Relaxed surfaces of Ga9Ta6C18Ti24O6Cs (P-62m)

Miller indices refer to the conventional cell with roughly a = 5.3 Å, c = 34.8 Å. A slab's termination, or an adsorbate's site, needn't be the most stable one. Unless it was free, the lattice is the bulk crystal's, which may come from another functional.

A (0001) slab (36 C, 2 Cs, 18 Ga, 12 O, 12 Ta and 48 Ti atoms), relaxed in r2SCAN:
128
Lattice="5.3101 0 0 0 9.1974 0 0 0 51.0706" pbc="T T F"
Cs 0.056 0 8.498
O 3.561 0 10.725
O 0.869 1.542 10.738
O 0.869 7.656 10.738
O 3.527 3.097 10.78
O 0.862 4.599 10.787
O 3.527 6.1 10.78
Ti 4.442 4.599 11.626
Ti 1.779 3.01 11.689
Ti 1.779 6.188 11.689
Ti 1.785 0 11.807
Ti 4.416 1.495 11.783
Ti 4.416 7.703 11.783
C 5.305 0 13.047
C 2.65 1.541 13.033
C 2.65 7.656 13.033
C 0.003 3.064 13.051
C 2.649 4.599 13.068
C 0.003 6.133 13.051
Ti 3.545 3.068 14.14
Ti 0.886 4.599 14.116
Ti 3.545 6.129 14.14
Ti 3.537 0 14.189
Ti 0.886 1.527 14.171
Ti 0.886 7.67 14.171
Ga 1.775 0 16.335
Ga 4.427 1.538 16.329
Ga 1.766 3.073 16.319
Ga 4.421 4.599 16.316
Ga 1.766 6.124 16.319
Ga 4.427 7.659 16.329
Ti 3.539 0 18.506
Ti 0.884 1.535 18.506
Ti 3.539 3.068 18.506
Ti 0.884 4.599 18.507
Ti 3.539 6.13 18.506
Ti 0.884 7.663 18.506
C 0 0 19.572
C 2.655 1.533 19.573
C 5.309 3.066 19.574
C 2.654 4.599 19.575
C 5.309 6.131 19.574
C 2.655 7.664 19.573
Ti 1.769 0 20.899
Ti 4.425 1.533 20.899
Ti 1.77 3.066 20.899
Ti 4.425 4.599 20.899
Ti 1.77 6.131 20.899
Ti 4.425 7.664 20.899
C 3.54 0 22.14
C 0.885 1.533 22.14
C 3.54 3.066 22.14
C 0.884 4.599 22.141
C 3.54 6.132 22.14
C 0.885 7.665 22.14
Ta 5.31 0 23.351
Ta 2.655 1.533 23.351
Ta 5.31 3.066 23.351
Ta 2.654 4.599 23.351
Ta 5.31 6.132 23.351
Ta 2.655 7.664 23.351
Ga 1.769 0 25.535
Ga 4.424 1.533 25.535
Ga 1.769 3.066 25.535
Ga 4.424 4.599 25.536
Ga 1.769 6.131 25.535
Ga 4.424 7.665 25.535
Ta 5.309 0 27.719
Ta 2.654 1.533 27.72
Ta 0 3.066 27.72
Ta 2.655 4.599 27.72
Ta 0 6.132 27.72
Ta 2.654 7.664 27.72
C 3.539 0 28.93
C 0.884 1.533 28.93
C 3.54 3.066 28.931
C 0.885 4.599 28.931
C 3.54 6.131 28.931
C 0.884 7.664 28.93
Ti 1.77 0 30.172
Ti 4.425 1.533 30.172
Ti 1.769 3.065 30.172
Ti 4.424 4.599 30.172
Ti 1.769 6.132 30.172
Ti 4.425 7.665 30.172
C 5.309 0 31.496
C 2.654 1.533 31.496
C 0 3.065 31.498
C 2.655 4.599 31.499
C 0 6.132 31.498
C 2.654 7.665 31.496
Ti 3.539 0 32.563
Ti 0.884 1.531 32.565
Ti 3.54 3.064 32.565
Ti 0.884 4.599 32.565
Ti 3.54 6.133 32.565
Ti 0.884 7.666 32.565
Ga 1.771 3.06 34.742
Ga 4.431 4.599 34.735
Ga 1.771 6.137 34.742
Ga 1.766 0 34.755
Ga 4.421 1.526 34.752
Ga 4.421 7.672 34.752
Ti 0.89 1.531 36.93
Ti 3.541 3.072 36.899
Ti 0.882 4.599 36.882
Ti 3.541 6.126 36.899
Ti 0.89 7.667 36.93
Ti 3.541 0 36.955
C 5.304 0 38.003
C 2.658 1.535 38.019
C 5.305 3.057 38.037
C 2.65 4.599 38.024
C 5.305 6.14 38.037
C 2.658 7.663 38.019
Ti 1.761 3.104 39.288
Ti 4.44 4.599 39.264
Ti 1.761 6.093 39.288
Ti 1.787 0 39.445
Ti 4.435 1.589 39.381
Ti 4.435 7.608 39.381
O 3.517 0 40.283
O 0.872 1.502 40.29
O 3.524 3.057 40.332
O 0.906 4.599 40.346
O 3.524 6.14 40.332
O 0.872 7.696 40.29
Cs 2.711 4.599 42.572

A (11-20) slab (72 C, 4 Cs, 36 Ga, 24 O, 24 Ta and 96 Ti atoms), relaxed in r2SCAN with the first 128 atoms held:
256
Lattice="9.1974 0 0 0 34.6906 0 0 0 29.6567" pbc="T T F"
C 1.533 3.397 12.615
C 4.599 3.397 12.615
C 7.664 3.397 12.615
Ti 1.533 7.03 12.615
Ti 4.599 7.03 12.615
Ti 7.664 7.03 12.615
Ti 1.532 11.371 12.615
Ti 4.599 11.371 12.616
Ti 7.665 11.371 12.615
O 1.52 14.774 12.608
O 4.599 14.774 12.631
O 7.678 14.774 12.608
O 1.52 19.917 12.608
O 4.599 19.917 12.631
O 7.678 19.917 12.608
Ti 1.532 23.319 12.615
Ti 4.599 23.319 12.616
Ti 7.665 23.319 12.615
Ti 1.533 27.66 12.615
Ti 4.599 27.66 12.615
Ti 7.664 27.66 12.615
C 1.533 31.294 12.615
C 4.599 31.294 12.615
C 7.664 31.294 12.615
Ga 0 0 13.5
Ga 3.066 0 13.5
Ga 6.131 0 13.5
Ti 0 4.636 13.501
Ti 3.066 4.636 13.5
Ti 6.132 4.636 13.5
Ga 0 9.209 13.498
Ga 3.068 9.209 13.502
Ga 6.129 9.209 13.502
Ti 0 13.798 13.521
Ti 3.048 13.798 13.49
Ti 6.15 13.798 13.49
Ti 0 20.892 13.521
Ti 3.048 20.892 13.49
Ti 6.15 20.892 13.49
Ga 0 25.482 13.498
Ga 3.068 25.482 13.502
Ga 6.129 25.482 13.502
Ti 0 30.054 13.501
Ti 3.066 30.054 13.5
Ti 6.132 30.054 13.5
Ta 1.533 2.184 14.385
Ta 4.599 2.184 14.385
Ta 7.664 2.184 14.385
C 1.533 5.963 14.385
C 4.599 5.965 14.385
C 7.664 5.963 14.385
C 1.533 12.497 14.385
C 4.599 12.465 14.385
C 7.664 12.497 14.385
Cs 4.599 17.345 14.385
C 1.533 22.194 14.385
C 4.599 22.225 14.385
C 7.664 22.194 14.385
C 1.533 28.727 14.385
C 4.599 28.726 14.385
C 7.664 28.727 14.385
Ta 1.533 32.507 14.385
Ta 4.599 32.506 14.385
Ta 7.664 32.507 14.385
C 0 3.397 15.27
C 3.066 3.397 15.27
C 6.132 3.397 15.27
Ti 0 7.03 15.27
Ti 3.065 7.03 15.27
Ti 6.132 7.03 15.27
Ti 0 11.371 15.271
Ti 3.066 11.371 15.27
Ti 6.131 11.371 15.27
O 0 14.774 15.286
O 3.079 14.774 15.263
O 6.118 14.774 15.263
O 0 19.917 15.286
O 3.079 19.917 15.263
O 6.118 19.917 15.263
Ti 0 23.319 15.271
Ti 3.066 23.319 15.27
Ti 6.131 23.319 15.27
Ti 0 27.66 15.27
Ti 3.065 27.66 15.27
Ti 6.132 27.66 15.27
C 0 31.294 15.27
C 3.066 31.294 15.27
C 6.132 31.294 15.27
Ti 1.551 13.798 16.145
Ti 7.646 13.798 16.145
Ti 1.551 20.892 16.145
Ti 7.646 20.892 16.145
Ga 1.533 0 16.155
Ga 4.599 0 16.155
Ga 7.665 0 16.155
Ti 1.533 4.636 16.155
Ti 4.599 4.636 16.156
Ti 7.664 4.636 16.155
Ga 1.531 9.209 16.157
Ga 4.599 9.209 16.153
Ga 7.667 9.209 16.157
Ti 4.599 13.798 16.176
Ti 4.599 20.892 16.176
Ga 1.531 25.482 16.157
Ga 4.599 25.482 16.153
Ga 7.667 25.482 16.157
Ti 1.533 30.054 16.155
Ti 4.599 30.054 16.156
Ti 7.664 30.054 16.155
Ta 0 2.184 17.04
Ta 3.066 2.184 17.04
Ta 6.132 2.184 17.04
C 0 5.965 17.04
C 3.066 5.963 17.04
C 6.132 5.963 17.04
C 0 12.465 17.04
C 3.066 12.497 17.04
C 6.132 12.497 17.04
Cs 0 17.345 17.04
C 0 22.225 17.04
C 3.066 22.194 17.04
C 6.132 22.194 17.04
C 0 28.726 17.04
C 3.066 28.727 17.04
C 6.132 28.727 17.04
Ta 0 32.506 17.04
Ta 3.066 32.507 17.04
Ta 6.132 32.507 17.04
Ga 0 0 8.359
Ga 3.066 0 8.36
Ga 6.132 0 8.36
Ta 1.533 2.197 9.247
Ta 4.599 2.197 9.247
Ta 7.664 2.197 9.247
Ta 1.533 32.494 9.247
Ta 4.599 32.494 9.247
Ta 7.664 32.494 9.247
Cs 4.599 17.345 9.384
C 0 3.501 9.857
C 3.066 3.501 9.857
C 6.132 3.501 9.857
C 0 31.189 9.857
C 3.066 31.189 9.857
C 6.132 31.189 9.857
O 0 14.538 10.143
O 3.08 14.55 10.126
O 6.117 14.55 10.126
O 3.08 20.141 10.126
O 6.117 20.141 10.126
O 0 20.153 10.143
Ga 1.533 0 10.89
Ga 4.599 0 10.89
Ga 7.665 0 10.89
Ti 1.533 4.639 10.912
Ti 4.599 4.639 10.912
Ti 7.665 4.639 10.912
Ti 1.533 30.051 10.912
Ti 4.599 30.051 10.912
Ti 7.665 30.051 10.912
Ti 1.538 13.849 10.968
Ti 4.599 13.849 10.989
Ti 7.659 13.849 10.968
Ti 1.538 20.841 10.968
Ti 4.599 20.842 10.989
Ti 7.659 20.841 10.968
Ta 0 2.178 11.73
Ta 3.066 2.178 11.73
Ta 6.132 2.178 11.73
C 0 5.99 11.712
C 3.066 5.99 11.711
C 6.132 5.99 11.711
Cs 0 17.345 11.699
C 0 28.701 11.712
C 3.066 28.701 11.711
C 6.132 28.701 11.711
Ta 0 32.513 11.73
Ta 3.066 32.513 11.73
Ta 6.132 32.513 11.73
C 0 12.411 11.796
C 3.066 12.424 11.801
C 6.132 12.424 11.801
C 0 22.28 11.796
C 3.066 22.267 11.801
C 6.132 22.267 11.801
Ti 1.533 7.033 17.944
Ti 4.599 7.032 17.944
Ti 7.664 7.033 17.944
Ti 1.537 11.305 17.927
Ti 4.599 11.312 17.932
Ti 7.66 11.305 17.927
Ti 1.537 23.385 17.927
Ti 4.599 23.379 17.932
Ti 7.66 23.385 17.927
Ti 1.533 27.658 17.944
Ti 4.599 27.659 17.944
Ti 7.664 27.658 17.944
C 1.533 3.277 17.999
C 4.599 3.277 17.999
C 7.665 3.277 17.999
O 4.599 14.739 17.972
O 1.515 14.76 17.972
O 7.682 14.76 17.972
O 1.515 19.93 17.972
O 7.682 19.93 17.972
O 4.599 19.952 17.972
C 1.533 31.414 17.999
C 4.599 31.414 17.999
C 7.665 31.414 17.999
Ti 0 13.674 18.638
Ti 3.06 13.707 18.64
Ti 6.137 13.707 18.64
Ti 0 21.017 18.638
Ti 3.06 20.984 18.64
Ti 6.137 20.984 18.64
Ti 0 4.648 18.713
Ti 3.066 4.647 18.713
Ti 6.132 4.647 18.713
Ti 0 30.043 18.713
Ti 3.066 30.044 18.713
Ti 6.132 30.044 18.713
Ga 0 9.18 18.801
Ga 3.07 9.181 18.8
Ga 6.127 9.181 18.8
Ga 0 25.511 18.801
Ga 3.07 25.509 18.8
Ga 6.127 25.509 18.8
C 1.533 5.837 19.747
C 4.599 5.836 19.747
C 7.665 5.837 19.747
C 1.531 12.519 19.732
C 4.599 12.527 19.737
C 7.666 12.519 19.732
C 1.531 22.172 19.732
C 4.599 22.164 19.737
C 7.666 22.172 19.732
C 1.533 28.853 19.747
C 4.599 28.855 19.747
C 7.665 28.853 19.747
Ti 3.066 6.949 20.478
Ti 6.131 6.949 20.478
Ti 0 6.951 20.478
Ti 0 11.413 20.456
Ti 3.068 11.427 20.456
Ti 6.13 11.427 20.456
Ti 0 23.277 20.456
Ti 3.068 23.263 20.456
Ti 6.13 23.263 20.456
Ti 0 27.739 20.478
Ti 3.066 27.742 20.478
Ti 6.131 27.742 20.478
Ga 1.539 9.19 21.137
Ga 4.599 9.192 21.137
Ga 7.659 9.19 21.137
Ga 1.539 25.501 21.137
Ga 4.599 25.499 21.137
Ga 7.659 25.501 21.137

A (11-21) slab (72 C, 4 Cs, 36 Ga, 24 O, 24 Ta and 96 Ti atoms), relaxed in r2SCAN with the first 131 atoms held:
256
Lattice="9.1974 0 0 4.5987 34.7921 0 0 0 30.3208" pbc="T T F"
Ti 7.646 20.494 12.421
Ti 10.748 20.494 12.421
Ti 4.599 20.492 12.453
C 9.197 12.024 12.671
C 3.066 12.055 12.674
C 6.132 12.055 12.674
Ga 4.599 25.07 12.779
Ga 7.667 25.069 12.783
Ga 10.728 25.069 12.783
C 1.533 2.914 12.862
C 4.599 2.914 12.861
C 7.664 2.914 12.862
Cs 9.197 16.89 13.044
Ti 1.533 6.537 13.139
Ti 4.599 6.537 13.138
Ti 7.664 6.537 13.139
Ti 4.599 29.629 13.131
Ti 7.664 29.629 13.131
Ti 10.73 29.629 13.131
C 3.066 21.724 13.414
C 6.132 21.724 13.414
C 9.197 21.755 13.416
Ti 1.532 10.865 13.47
Ti 4.599 10.865 13.471
Ti 7.665 10.865 13.47
Ga 4.599 34.252 13.485
Ga 7.665 34.252 13.485
Ga 10.73 34.252 13.485
O 4.599 14.257 13.745
O 7.678 14.259 13.722
O 10.717 14.259 13.722
Ti 3.066 4.082 13.838
Ti 6.132 4.082 13.838
Ti 9.197 4.082 13.839
C 6.132 28.238 13.912
C 9.197 28.237 13.912
C 12.263 28.238 13.912
O 4.599 19.385 14.137
O 7.678 19.386 14.115
O 10.717 19.386 14.115
Ga 3.068 8.642 14.189
Ga 6.129 8.642 14.189
Ga 9.197 8.642 14.185
Ta 6.132 32.007 14.201
Ta 9.197 32.006 14.201
Ta 12.263 32.007 14.201
Ti 4.599 22.779 14.383
Ti 7.665 22.779 14.381
Ti 10.73 22.779 14.381
Ta 1.533 1.57 14.534
Ta 4.599 1.57 14.534
Ta 7.664 1.57 14.534
Ti 3.048 13.219 14.527
Ti 6.15 13.219 14.527
Ti 9.197 13.216 14.559
Ti 4.599 27.107 14.713
Ti 7.664 27.107 14.713
Ti 10.731 27.107 14.713
C 1.533 5.338 14.822
C 4.599 5.339 14.822
C 7.664 5.338 14.822
C 4.599 30.73 14.99
C 7.664 30.73 14.99
C 10.73 30.73 14.99
Ti 3.048 20.292 15.069
Ti 6.15 20.292 15.069
Ti 9.197 20.289 15.1
C 4.599 11.821 15.318
C 7.664 11.852 15.321
C 10.73 11.852 15.321
Ga 6.129 24.867 15.431
Ga 9.197 24.867 15.427
Ga 12.265 24.867 15.431
C 3.066 2.712 15.509
C 6.132 2.712 15.509
C 9.197 2.712 15.509
Cs 4.599 16.687 15.691
Ti 3.065 6.335 15.786
Ti 6.132 6.335 15.786
Ti 9.197 6.335 15.786
Ti 6.132 29.427 15.778
Ti 9.197 29.427 15.779
Ti 12.263 29.427 15.778
Ti 3.066 10.663 16.117
Ti 6.131 10.663 16.117
Ti 9.197 10.663 16.118
C 7.664 21.521 16.061
C 10.73 21.521 16.061
C 4.599 21.553 16.063
Ga 6.131 34.049 16.132
Ga 9.197 34.049 16.132
Ga 12.263 34.049 16.132
O 3.079 14.056 16.369
O 6.118 14.056 16.369
O 9.197 14.054 16.392
Ti 1.533 3.88 16.486
Ti 4.599 3.88 16.486
Ti 7.664 3.88 16.486
C 4.599 28.034 16.559
C 7.664 28.036 16.559
C 10.73 28.036 16.559
Ga 1.531 8.439 16.836
Ga 4.599 8.44 16.832
Ga 7.667 8.439 16.836
O 3.079 19.184 16.762
O 6.118 19.184 16.762
O 9.197 19.182 16.785
Ta 4.599 31.804 16.848
Ta 7.664 31.804 16.848
Ta 10.73 31.804 16.848
Ti 3.066 22.576 17.029
Ti 6.131 22.576 17.029
Ti 9.197 22.576 17.03
Ta 3.066 1.367 17.181
Ta 6.132 1.367 17.181
Ta 9.197 1.367 17.181
Ti 4.599 13.014 17.206
Ti 7.646 13.016 17.175
Ti 10.748 13.016 17.175
Ti 6.132 26.904 17.361
Ti 9.197 26.904 17.36
Ti 12.263 26.904 17.361
C 3.066 5.135 17.47
C 6.132 5.135 17.47
C 9.197 5.137 17.47
C 6.132 30.527 17.638
C 9.197 30.527 17.638
C 12.263 30.527 17.638
Ti 4.599 20.087 17.747
Ti 7.646 20.089 17.716
Ti 10.748 20.089 17.716
Ga 4.599 34.66 8.342
Ga 7.664 34.66 8.342
Ga 10.73 34.66 8.342
O 7.659 20.137 8.939
O 10.735 20.137 8.939
O 4.599 20.009 8.985
Ta 6.132 32.415 9.076
Ta 9.197 32.415 9.076
Ta 12.263 32.415 9.076
Ta 1.533 1.973 9.413
Ta 4.599 1.973 9.413
Ta 7.664 1.973 9.413
C 4.599 31.066 9.577
C 7.664 31.066 9.577
C 10.73 31.066 9.577
Ti 3.071 20.615 9.864
Ti 6.127 20.615 9.864
Ti 9.197 20.603 9.862
C 3.066 3.227 10.121
C 6.132 3.227 10.121
C 9.197 3.227 10.12
Cs 4.599 16.941 10.152
Ti 6.131 29.85 10.528
Ti 9.197 29.85 10.528
Ti 12.263 29.85 10.528
C 4.599 21.982 10.83
C 7.663 21.982 10.856
C 10.732 21.982 10.856
Ga 6.132 34.454 10.889
Ga 9.197 34.454 10.89
Ga 12.263 34.454 10.889
O 3.079 14.285 11.206
O 6.118 14.285 11.206
O 9.197 14.271 11.237
C 4.599 28.442 11.212
C 7.664 28.442 11.212
C 10.73 28.442 11.212
Ti 1.533 4.283 11.258
Ti 4.599 4.283 11.258
Ti 7.665 4.283 11.258
O 3.067 19.547 11.39
O 6.13 19.547 11.39
O 9.197 19.557 11.408
Ta 4.599 32.214 11.56
Ta 7.664 32.214 11.56
Ta 10.73 32.214 11.56
Ti 3.069 22.943 11.711
Ti 6.128 22.943 11.711
Ti 9.197 22.945 11.716
Ta 3.066 1.767 11.889
Ta 6.132 1.767 11.889
Ta 9.197 1.767 11.889
Ti 4.599 13.518 12.018
Ti 7.656 13.51 11.996
Ti 10.739 13.51 11.996
Ti 6.132 27.351 12.017
Ti 9.197 27.351 12.018
Ti 12.263 27.351 12.017
C 3.066 5.569 12.158
C 6.132 5.569 12.158
C 9.197 5.569 12.159
C 6.132 30.917 12.341
C 9.197 30.917 12.341
C 12.263 30.917 12.341
C 9.197 11.647 17.933
C 3.067 11.655 17.94
C 6.131 11.655 17.94
Ga 4.599 24.668 18.038
Ga 7.666 24.665 18.037
Ga 10.729 24.665 18.037
C 1.533 2.384 18.221
C 4.599 2.384 18.221
C 7.664 2.384 18.221
Cs 9.197 16.334 18.15
Ti 4.599 29.186 18.311
Ti 7.664 29.187 18.311
Ti 10.73 29.187 18.311
Ti 4.599 6.134 18.45
Ti 1.533 6.134 18.45
Ti 7.664 6.134 18.45
Ti 1.534 10.407 18.749
Ti 7.663 10.407 18.749
Ti 4.599 10.409 18.755
C 3.069 21.177 18.811
C 6.129 21.177 18.811
C 9.197 21.182 18.812
Ti 3.066 3.697 19.038
Ti 6.132 3.697 19.038
Ti 9.197 3.698 19.038
O 4.599 13.834 19.056
O 7.683 13.868 19.051
O 10.711 13.868 19.051
C 6.131 27.918 19.262
C 9.197 27.919 19.262
C 12.263 27.918 19.262
Ga 3.067 8.218 19.457
Ga 6.13 8.218 19.457
Ga 9.197 8.217 19.458
Ti 3.06 12.736 19.64
Ti 6.137 12.736 19.64
Ti 9.197 12.708 19.638
Ti 4.599 22.319 19.552
Ti 7.666 22.303 19.554
Ti 10.729 22.303 19.554
Ti 4.599 26.75 19.895
Ti 7.665 26.753 19.896
Ti 10.73 26.753 19.896
C 1.533 4.808 20.158
C 4.599 4.808 20.158
C 7.665 4.808 20.158
Ga 6.136 24.468 20.375
Ga 9.197 24.465 20.371
Ga 12.258 24.468 20.375
C 1.531 11.487 20.64
C 4.599 11.49 20.645
C 7.666 11.487 20.64
Ti 3.066 5.865 20.968
Ti 6.131 5.865 20.968
Ti 9.197 5.867 20.968
Ti 3.066 10.335 21.275
Ti 6.131 10.335 21.275
Ti 9.197 10.321 21.274
Ga 1.537 8.054 21.787
Ga 4.599 8.056 21.785
Ga 7.66 8.054 21.787

A (11-22) slab (72 C, 4 Cs, 36 Ga, 24 O, 24 Ta and 96 Ti atoms), relaxed in r2SCAN with the first 155 atoms held:
256
Lattice="9.1974 0 0 0 35.0947 0 0 0 31.3905" pbc="T T F"
Ta 1.533 0.954 12.513
Ta 4.599 0.954 12.513
Ta 7.664 0.954 12.513
Ga 1.531 24.518 12.54
Ga 4.599 24.519 12.536
Ga 7.667 24.518 12.54
C 0 30.398 12.543
C 3.066 30.398 12.544
C 6.132 30.398 12.544
O 1.52 13.668 12.661
O 4.599 13.664 12.684
O 7.678 13.668 12.661
C 3.066 21.135 12.916
C 6.132 21.135 12.916
C 0 21.166 12.921
C 1.533 4.689 13.085
C 4.599 4.691 13.085
C 7.664 4.689 13.085
Ti 1.533 29.039 13.231
Ti 4.599 29.039 13.231
Ti 7.664 29.039 13.231
Ti 0 12.565 13.416
Ti 3.048 12.57 13.385
Ti 6.15 12.57 13.385
O 1.52 18.751 13.439
O 7.678 18.751 13.439
O 4.599 18.748 13.462
C 0 2.019 13.571
C 3.066 2.019 13.571
C 6.132 2.019 13.571
C 0 27.592 13.905
C 3.066 27.593 13.905
C 6.132 27.593 13.905
Ga 1.533 33.622 13.932
Ga 4.599 33.622 13.932
Ga 7.665 33.622 13.932
Ti 1.532 22.114 13.961
Ti 4.599 22.113 13.962
Ti 7.665 22.114 13.961
Ti 0 5.61 14.121
Ti 3.065 5.61 14.121
Ti 6.132 5.61 14.121
C 1.533 11.148 14.073
C 4.599 11.117 14.069
C 7.664 11.148 14.073
Ti 0 19.577 14.49
Ti 3.048 19.582 14.459
Ti 6.15 19.582 14.459
Ta 0 31.329 14.477
Ta 3.066 31.329 14.477
Ta 6.132 31.329 14.477
Ti 1.533 3.11 14.634
Ti 4.599 3.11 14.634
Ti 7.664 3.11 14.634
Ti 1.533 26.404 14.618
Ti 4.599 26.404 14.618
Ti 7.664 26.404 14.618
Ti 0 9.901 14.779
Ti 3.066 9.901 14.778
Ti 6.131 9.901 14.778
Cs 4.599 15.94 14.807
Ta 0 0.552 15.138
Ta 3.066 0.552 15.138
Ta 6.132 0.552 15.138
Ga 0 24.117 15.161
Ga 3.068 24.117 15.165
Ga 6.129 24.117 15.165
C 1.533 29.996 15.168
C 4.599 29.996 15.168
C 7.664 29.996 15.168
Ga 1.531 7.63 15.327
Ga 4.599 7.63 15.323
Ga 7.667 7.63 15.327
O 0 13.263 15.308
O 3.079 13.266 15.285
O 6.118 13.266 15.285
C 1.533 20.733 15.541
C 7.664 20.733 15.541
C 4.599 20.764 15.546
C 0 4.289 15.71
C 3.066 4.288 15.709
C 6.132 4.288 15.709
Ti 0 28.637 15.856
Ti 3.066 28.637 15.855
Ti 6.132 28.637 15.855
Ti 1.551 12.168 16.01
Ti 4.599 12.163 16.041
Ti 7.646 12.168 16.01
O 0 18.346 16.086
O 3.079 18.349 16.063
O 6.118 18.349 16.063
C 1.533 1.617 16.196
C 4.599 1.617 16.196
C 7.664 1.617 16.196
C 1.533 27.191 16.529
C 4.599 27.19 16.529
C 7.664 27.191 16.529
Ti 0 21.712 16.587
Ti 3.066 21.712 16.585
Ti 6.131 21.712 16.585
Ga 0 33.22 16.557
Ga 3.066 33.22 16.557
Ga 6.131 33.22 16.557
Ti 1.533 5.209 16.746
Ti 4.599 5.209 16.745
Ti 7.664 5.209 16.746
C 0 10.715 16.693
C 3.066 10.746 16.698
C 6.132 10.746 16.698
Ti 1.551 19.18 17.083
Ti 4.599 19.176 17.114
Ti 7.646 19.18 17.083
Ta 1.533 30.927 17.101
Ta 4.599 30.927 17.101
Ta 7.664 30.927 17.101
Ti 0 26.003 17.242
Ti 3.065 26.003 17.243
Ti 6.132 26.003 17.243
Ti 0 2.708 17.259
Ti 3.066 2.708 17.258
Ti 6.132 2.708 17.258
Ti 1.532 9.5 17.402
Ti 4.599 9.499 17.403
Ti 7.665 9.5 17.402
Cs 0 15.539 17.432
Ta 1.533 0.15 17.762
Ta 4.599 0.15 17.762
Ta 7.664 0.15 17.762
Ga 1.531 23.715 17.789
Ga 4.599 23.716 17.785
Ga 7.667 23.715 17.789
C 0 29.594 17.792
C 3.066 29.594 17.793
C 6.132 29.594 17.793
Ga 0 7.229 17.948
O 1.52 12.864 17.91
O 4.599 12.861 17.933
O 7.678 12.864 17.91
Ga 3.068 7.228 17.952
Ga 6.129 7.228 17.952
C 3.066 20.331 18.165
C 6.132 20.331 18.165
C 0 20.362 18.17
C 1.533 3.886 18.334
C 4.599 3.887 18.334
C 7.664 3.886 18.334
Ti 1.533 28.235 18.48
Ti 4.599 28.235 18.48
Ti 7.664 28.235 18.48
Ti 3.048 11.766 18.634
Ti 6.15 11.766 18.634
Ti 0 11.762 18.665
C 0 1.215 18.82
C 3.066 1.215 18.82
C 6.132 1.215 18.82
O 1.529 19.859 8.393
O 4.599 19.865 8.392
O 7.668 19.859 8.393
Ga 1.533 34.42 8.829
Ga 4.599 34.42 8.829
Ga 7.664 34.42 8.829
Ti 0 20.268 9.336
Ti 3.066 20.267 9.335
Ti 6.132 20.267 9.335
Ta 0 32.128 9.397
Ta 3.066 32.128 9.397
Ta 6.132 32.128 9.397
C 1.533 30.746 9.796
C 4.599 30.746 9.796
C 7.664 30.746 9.796
Ta 0 1.342 10.058
Ta 3.066 1.342 10.058
Ta 6.131 1.342 10.058
C 1.533 21.599 10.403
C 4.599 21.596 10.405
C 7.664 21.599 10.403
Ti 0 29.463 10.656
Ti 3.066 29.463 10.656
Ti 6.132 29.463 10.656
O 0 19.143 10.824
O 3.059 19.16 10.822
O 6.138 19.16 10.822
C 1.533 2.537 10.859
C 4.599 2.538 10.859
C 7.664 2.537 10.859
C 1.533 28.006 11.229
C 4.599 28.006 11.229
C 7.664 28.006 11.229
Ti 0 22.488 11.309
Ti 3.068 22.483 11.313
Ti 6.129 22.483 11.313
Ga 0 34.026 11.357
Ga 3.066 34.026 11.357
Ga 6.131 34.026 11.357
Cs 0 16.125 11.803
Ti 1.538 19.986 11.926
Ti 4.599 19.958 11.927
Ti 7.66 19.986 11.926
Ti 0 26.854 11.947
Ti 3.066 26.854 11.947
Ti 6.132 26.854 11.947
Ta 1.533 31.744 11.858
Ta 4.599 31.744 11.858
Ta 7.664 31.744 11.858
Ti 0 3.498 12.078
Ti 3.066 3.498 12.078
Ti 6.132 3.498 12.078
Ti 1.535 21.313 19.094
Ti 4.599 21.325 19.087
Ti 7.662 21.313 19.094
C 4.599 10.348 19.285
C 1.532 10.358 19.294
C 7.665 10.358 19.294
C 0 26.888 19.259
C 3.066 26.888 19.259
C 6.131 26.888 19.259
Ti 0 4.832 19.382
Ti 3.066 4.831 19.383
Ti 6.132 4.831 19.383
Ti 1.533 2.375 19.778
Ti 4.599 2.376 19.778
Ti 7.664 2.375 19.778
Ti 1.533 25.658 19.78
Ti 4.599 25.655 19.777
Ti 7.664 25.658 19.78
Ti 0 9.056 20.016
Ti 3.064 9.054 20.009
Ti 6.134 9.054 20.009
Cs 4.599 14.904 20.022
Ga 0 23.365 20.127
Ga 3.066 23.366 20.128
Ga 6.131 23.366 20.128
Ga 1.53 6.824 20.553
Ga 4.599 6.823 20.553
Ga 7.667 6.824 20.553
O 0 12.461 20.564
O 3.088 12.496 20.57
O 6.109 12.496 20.57
C 0 3.39 20.993
C 3.066 3.392 20.993
C 6.131 3.392 20.993
Ti 1.536 11.31 21.07
Ti 4.599 11.27 21.068
Ti 7.661 11.31 21.07
Ti 1.532 4.376 21.881
Ti 4.599 4.379 21.882
Ti 7.665 4.376 21.881
C 0 10.003 21.98
C 3.068 9.996 21.975
C 6.129 9.996 21.975
Ti 1.531 8.8 22.523
Ti 4.599 8.781 22.522
Ti 7.666 8.8 22.523
Ga 0 6.495 22.867
Ga 3.059 6.492 22.869
Ga 6.138 6.492 22.869
